Relaxed structures from a DFT study of these cases:
- a parallel bilayer of WS2 in AbA BcB stacking; under a vertical pressure of 1 GPa, sites lettered from the bottom, anions in capitals
- a parallel bilayer of WS2 midway between AbA BcB and AbA CaC stacking; under a vertical pressure of 1 GPa, sites lettered from the bottom, anions in capitals
- a parallel bilayer of WS2 in AbA AbA stacking; under a vertical pressure of 1 GPa, sites lettered from the bottom, anions in capitals
- a parallel bilayer of WS2 sliding from AbA BcB to AbA CaC stacking; under a vertical pressure of 1 GPa, sites lettered from the bottom, anions in capitals
- a parallel bilayer of WS2 with its upper layer shifted 1/6 of the cell's long diagonal from AbA AbA stacking; under a vertical pressure of 1 GPa, sites lettered from the bottom, anions in capitals
- a parallel bilayer of WS2 with its upper layer shifted 5/12 of the cell's long diagonal from AbA AbA stacking; under a vertical pressure of 1 GPa, sites lettered from the bottom, anions in capitals

They can include metastable forms, forms that only their symmetry keeps from distorting, and reference structures, such as a clean host or a free molecule. Many lattices were held, and may come from another functional.

A free-standing sheet (4 S and 2 W atoms), relaxed in r2SCAN+rVV10 under a vertical pressure of 1 GPa:
6
Lattice="2.7482 -1.5867 0 2.7482 1.5867 0 0 0 24" pbc="T T F"
S 0 0 7.089
W 1.832 0 8.651
S 0 0 10.214
S 0 0 13.786
W 1.832 0 15.349
S 0 0 16.911

A free-standing sheet (4 S and 2 W atoms), relaxed in r2SCAN+rVV10 with the layers' lateral shift held under a vertical pressure of 1 GPa:
6
Lattice="2.7482 -1.5867 0 2.7482 1.5867 0 0 0 24" pbc="T T F"
S 0.003 0 7.205
W 1.833 0 8.767
S 5.493 0 10.33
S 0.92 0 13.67
W 2.748 0 15.233
S 0.913 0 16.795

A free-standing sheet (4 S and 2 W atoms), relaxed in r2SCAN+rVV10 under a vertical pressure of 1 GPa:
6
Lattice="2.7482 -1.5867 0 2.7482 1.5867 0 0 0 24" pbc="T T F"
S 0 0 7.366
W 1.832 0 8.928
S 0 0 10.491
S 1.832 0 13.509
W 3.664 0 15.071
S 1.832 0 16.634

A free-standing sheet (4 S and 2 W atoms), relaxed in r2SCAN+rVV10 with the layers' lateral shift held under a vertical pressure of 1 GPa:
6
Lattice="2.7482 -1.5867 0 2.7482 1.5867 0 0 0 24" pbc="T T F"
S 5.495 0 7.339
W 1.832 0 8.901
S 0.002 0 10.463
S 2.289 0 13.537
W 4.123 0 15.099
S 2.291 0 16.661

A free-standing sheet (4 S and 2 W atoms), relaxed in r2SCAN+rVV10 with the layers' lateral shift held under a vertical pressure of 1 GPa:
6
Lattice="2.7482 -1.5867 0 2.7482 1.5867 0 0 0 24" pbc="T T F"
S 0 0 7.317
W 1.832 0 8.879
S 0 0 10.442
S 2.748 0 13.558
W 4.58 0 15.121
S 2.748 0 16.683

A free-standing sheet (2 S and 1 W atoms), relaxed in r2SCAN+rVV10:
3
Lattice="2.7289 -1.5867 0 2.7289 1.5867 0 0 0 18" pbc="T T F"
S 5.457 0 7.431
W 1.821 0 9
S 5.457 0 10.569

A free-standing sheet (4 S and 2 W atoms), relaxed in rev-vdW-DF2 under a vertical pressure of 1 GPa:
6
Lattice="2.7455 -1.5851 0 2.7455 1.5851 0 0 0 24" pbc="T T F"
S 0 0 7.092
W 1.83 0 8.667
S 0 0 10.244
S 0 0 13.756
W 1.83 0 15.333
S 0 0 16.908

A free-standing sheet (4 S and 2 W atoms), relaxed in rev-vdW-DF2 with the layers' lateral shift held under a vertical pressure of 1 GPa:
6
Lattice="2.7455 -1.5851 0 2.7455 1.5851 0 0 0 24" pbc="T T F"
S 0.003 0 7.206
W 1.831 0 8.782
S 5.487 0 10.359
S 0.919 0 13.641
W 2.745 0 15.218
S 0.912 0 16.794

A free-standing sheet (4 S and 2 W atoms), relaxed in rev-vdW-DF2 under a vertical pressure of 1 GPa:
6
Lattice="2.7455 -1.5851 0 2.7455 1.5851 0 0 0 24" pbc="T T F"
S 0 0 7.379
W 1.83 0 8.954
S 0 0 10.532
S 1.83 0 13.469
W 3.661 0 15.045
S 1.83 0 16.621

A free-standing sheet (4 S and 2 W atoms), relaxed in rev-vdW-DF2 with the layers' lateral shift held under a vertical pressure of 1 GPa:
6
Lattice="2.7455 -1.5851 0 2.7455 1.5851 0 0 0 24" pbc="T T F"
S 5.489 0 7.349
W 1.83 0 8.924
S 0.002 0 10.501
S 2.286 0 13.499
W 4.118 0 15.075
S 2.289 0 16.651

A free-standing sheet (4 S and 2 W atoms), relaxed in rev-vdW-DF2 with the layers' lateral shift held under a vertical pressure of 1 GPa:
6
Lattice="2.7455 -1.5851 0 2.7455 1.5851 0 0 0 24" pbc="T T F"
S 0 0 7.324
W 1.83 0 8.899
S 0 0 10.476
S 2.746 0 13.524
W 4.576 0 15.101
S 2.745 0 16.676

A free-standing sheet (2 S and 1 W atoms), relaxed in rev-vdW-DF2:
3
Lattice="2.7262 -1.5851 0 2.7262 1.5851 0 0 0 18" pbc="T T F"
S 5.452 0 7.418
W 1.819 0 9
S 5.452 0 10.582

A free-standing sheet (4 S and 2 W atoms), relaxed in optB86b-vdW under a vertical pressure of 1 GPa:
6
Lattice="2.7439 -1.5842 0 2.7439 1.5842 0 0 0 24" pbc="T T F"
S 0 0 7.088
W 1.829 0 8.664
S 0 0 10.242
S 0 0 13.758
W 1.829 0 15.336
S 0 0 16.912

A free-standing sheet (4 S and 2 W atoms), relaxed in optB86b-vdW with the layers' lateral shift held under a vertical pressure of 1 GPa:
6
Lattice="2.7439 -1.5842 0 2.7439 1.5842 0 0 0 24" pbc="T T F"
S 0.003 0 7.2
W 1.83 0 8.776
S 5.484 0 10.354
S 0.918 0 13.646
W 2.743 0 15.224
S 0.912 0 16.8

A free-standing sheet (4 S and 2 W atoms), relaxed in optB86b-vdW under a vertical pressure of 1 GPa:
6
Lattice="2.7439 -1.5842 0 2.7439 1.5842 0 0 0 24" pbc="T T F"
S 0 0 7.37
W 1.829 0 8.946
S 0 0 10.524
S 1.829 0 13.477
W 3.659 0 15.053
S 1.829 0 16.63

A free-standing sheet (4 S and 2 W atoms), relaxed in optB86b-vdW with the layers' lateral shift held under a vertical pressure of 1 GPa:
6
Lattice="2.7439 -1.5842 0 2.7439 1.5842 0 0 0 24" pbc="T T F"
S 5.486 0 7.339
W 1.829 0 8.916
S 0.002 0 10.493
S 2.285 0 13.507
W 4.116 0 15.084
S 2.288 0 16.661

A free-standing sheet (4 S and 2 W atoms), relaxed in optB86b-vdW with the layers' lateral shift held under a vertical pressure of 1 GPa:
6
Lattice="2.7439 -1.5842 0 2.7439 1.5842 0 0 0 24" pbc="T T F"
S 0 0 7.316
W 1.829 0 8.892
S 0 0 10.47
S 2.744 0 13.53
W 4.573 0 15.108
S 2.744 0 16.684

A free-standing sheet (2 S and 1 W atoms), relaxed in optB86b-vdW:
3
Lattice="2.7247 -1.5842 0 2.7247 1.5842 0 0 0 18" pbc="T T F"
S 5.449 0 7.417
W 1.818 0 9
S 5.449 0 10.583

A free-standing sheet (4 S and 2 W atoms), relaxed in LDA under a vertical pressure of 1 GPa:
6
Lattice="2.7114 -1.5654 0 2.7114 1.5654 0 0 0 24" pbc="T T F"
S 0 0 7.124
W 1.808 0 8.686
S 0 0 10.25
S 0 0 13.75
W 1.808 0 15.314
S 0 0 16.876

A free-standing sheet (4 S and 2 W atoms), relaxed in LDA with the layers' lateral shift held under a vertical pressure of 1 GPa:
6
Lattice="2.7114 -1.5654 0 2.7114 1.5654 0 0 0 24" pbc="T T F"
S 0.003 0 7.254
W 1.808 0 8.816
S 5.42 0 10.38
S 0.907 0 13.62
W 2.711 0 15.184
S 0.901 0 16.746

A free-standing sheet (4 S and 2 W atoms), relaxed in LDA under a vertical pressure of 1 GPa:
6
Lattice="2.7114 -1.5654 0 2.7114 1.5654 0 0 0 24" pbc="T T F"
S 0 0 7.459
W 1.808 0 9.021
S 0 0 10.586
S 1.808 0 13.415
W 3.615 0 14.978
S 1.808 0 16.541

A free-standing sheet (4 S and 2 W atoms), relaxed in LDA with the layers' lateral shift held under a vertical pressure of 1 GPa:
6
Lattice="2.7114 -1.5654 0 2.7114 1.5654 0 0 0 24" pbc="T T F"
S 5.421 0 7.426
W 1.808 0 8.987
S 0.002 0 10.552
S 2.258 0 13.449
W 4.067 0 15.012
S 2.261 0 16.575

A free-standing sheet (4 S and 2 W atoms), relaxed in LDA with the layers' lateral shift held under a vertical pressure of 1 GPa:
6
Lattice="2.7114 -1.5654 0 2.7114 1.5654 0 0 0 24" pbc="T T F"
S -0.001 0 7.395
W 1.808 0 8.958
S 0 0 10.522
S 2.712 0 13.478
W 4.519 0 15.042
S 2.711 0 16.605

A free-standing sheet (2 S and 1 W atoms), relaxed in LDA:
3
Lattice="2.6924 -1.5654 0 2.6924 1.5654 0 0 0 18" pbc="T T F"
S 5.384 0 7.431
W 1.797 0 9
S 5.384 0 10.569

A free-standing sheet (4 S and 2 W atoms), relaxed in r2SCAN+rVV10 with the layers' lateral shift held under a vertical pressure of 1 GPa:
6
Lattice="2.7482 -1.5867 0 2.7482 1.5867 0 0 0 24" pbc="T T F"
S 2.748 1.583 7.269
W 1.832 -0.001 8.831
S 2.748 -1.583 10.394
S 2.748 0.393 13.606
W 4.58 0.397 15.169
S 2.748 0.4 16.731
